Relaxed surfaces of Sr3NdMn2O8 (Amm2)

Miller indices refer to the conventional cell with roughly a = 5.5 Å, b = 5.5 Å, c = 12.4 Å. A slab's termination, or an adsorbate's site, needn't be the most stable one. Unless it was free, the lattice is the bulk crystal's, which may come from another functional.

A (110) slab (12 Mn, 6 Nd, 48 O and 18 Sr atoms, net moment 42 μB), relaxed in r2SCAN:
84
Lattice="7.7001 0 0 0 12.2823 0 0 0 25.2218" pbc="T T F"
O 1.834 10.407 7.655
O 5.871 10.465 7.669
Mn 0.013 4.44 7.843
O 1.914 4.367 7.843
Mn 3.838 4.444 7.844
Sr 0.009 0.081 7.902
Sr 3.862 0.07 7.903
O 5.786 4.417 7.906
Sr 3.847 8.67 7.869
O 3.834 6.327 7.996
O 0.016 6.458 7.996
O 3.952 2.441 8.082
O 7.608 2.477 8.067
Nd 0.016 8.719 8.052
O 1.961 0.16 9.536
O 5.755 0.249 9.586
Nd 5.775 2.735 9.582
O 1.845 8.57 9.625
O 5.859 8.594 9.594
O 3.855 10.437 9.621
Mn 1.931 10.536 9.601
Mn 5.779 10.542 9.603
Sr 1.925 2.677 9.676
Sr 1.935 6.089 9.707
Sr 5.765 6.133 9.726
O 0.003 10.544 9.673
O 3.884 4.378 9.911
O 7.665 4.397 9.904
O 1.994 10.53 11.518
O 5.712 10.494 11.506
Sr 0.004 -0.001 11.64
Sr 3.855 0.04 11.612
O 5.77 4.32 11.728
Mn 3.85 4.421 11.728
Mn 7.696 4.425 11.727
O 3.875 6.446 11.743
Nd 3.855 8.834 11.711
Sr 7.699 8.764 11.668
O 0.101 2.445 11.807
O 3.752 2.472 11.823
O 1.927 4.42 11.775
O 7.665 6.325 11.794
O 5.81 0.184 13.427
O 2.023 8.614 13.399
O 5.674 8.586 13.415
O 3.848 10.561 13.447
O 1.9 0.304 13.479
Nd 1.92 2.693 13.511
O 0.006 10.461 13.493
Mn 1.926 10.562 13.494
Mn 5.779 10.566 13.495
Sr 5.777 2.623 13.554
Sr 5.771 6.141 13.582
Sr 1.92 6.181 13.609
O 0.064 4.353 13.716
O 3.782 4.389 13.704
O 1.892 10.519 15.311
O 5.811 10.539 15.318
O 5.772 4.403 15.548
Sr 3.85 8.818 15.546
Sr 3.841 12.23 15.515
Sr 0.01 12.274 15.496
O 3.93 2.429 15.597
O 7.617 2.453 15.628
O 1.92 4.296 15.601
Mn 3.844 4.395 15.62
Mn 7.697 4.401 15.619
O 0.02 6.391 15.635
Nd 0 8.876 15.64
O 3.814 6.301 15.686
O 1.824 8.582 17.14
O 1.942 0.186 17.226
O 5.759 0.317 17.226
Nd 5.76 2.578 17.17
O 5.867 8.618 17.155
Sr 1.914 6.211 17.319
Sr 5.766 6.222 17.319
O 7.69 10.558 17.316
Sr 1.929 2.528 17.353
O 3.862 10.508 17.379
Mn 1.937 10.585 17.377
Mn 5.763 10.582 17.378
O 3.942 4.266 17.567
O 7.604 4.324 17.553
